Relaxed surfaces of InAsCdTe (Pmn21)

Miller indices refer to the conventional cell with roughly a = 4.5 Å, b = 9.0 Å, c = 6.3 Å. A slab's termination, or an adsorbate's site, needn't be the most stable one. Unless it was free, the lattice is the bulk crystal's, which may come from another functional.

A (010) slab (4 As, 4 Cd, 4 In and 4 Te atoms), relaxed in r2SCAN:
16
Lattice="4.4256 0 0 0 6.3338 0 0 0 30.0814" pbc="T T F"
Te 0 1.6 6.991
Cd 2.213 3.099 7.785
In 0 0.201 9.477
As 2.213 5.054 9.482
As 0 1.871 11.546
In 2.213 3.356 11.515
Cd 0 0.342 13.668
Te 2.213 4.912 13.905
Te 0 1.745 16.177
Cd 2.213 3.508 16.414
As 2.213 5.038 18.535
In 0 0.189 18.567
As 0 1.887 20.599
In 2.213 3.368 20.604
Cd 0 6.266 22.296
Te 2.213 4.766 23.09

A (100) slab (6 As, 6 Cd, 6 In and 6 Te atoms), relaxed in r2SCAN:
24
Lattice="6.3338 0 0 0 9.0295 0 0 0 25.444" pbc="T T F"
Te 4.809 3.302 6.876
As 5.119 7.998 6.994
Cd 3.824 5.848 7.658
In 3.613 0.908 7.788
Cd 0.132 3.22 9.17
In 0.014 8.056 9.33
Te 1.601 5.663 9.384
As 1.671 1.096 9.506
Te 4.793 3.331 11.534
As 4.878 7.947 11.564
In 3.181 0.951 11.697
Cd 3.346 5.803 11.665
In 0.014 8.078 13.747
Cd 0.18 3.226 13.779
As 1.711 1.083 13.88
Te 1.626 5.699 13.91
As 4.838 7.933 15.938
In 3.181 0.974 16.114
Te 4.768 3.366 16.06
Cd 3.299 5.81 16.274
In 0.446 8.122 17.656
Cd 0.657 3.181 17.786
As 1.952 1.032 18.45
Te 1.642 5.728 18.568
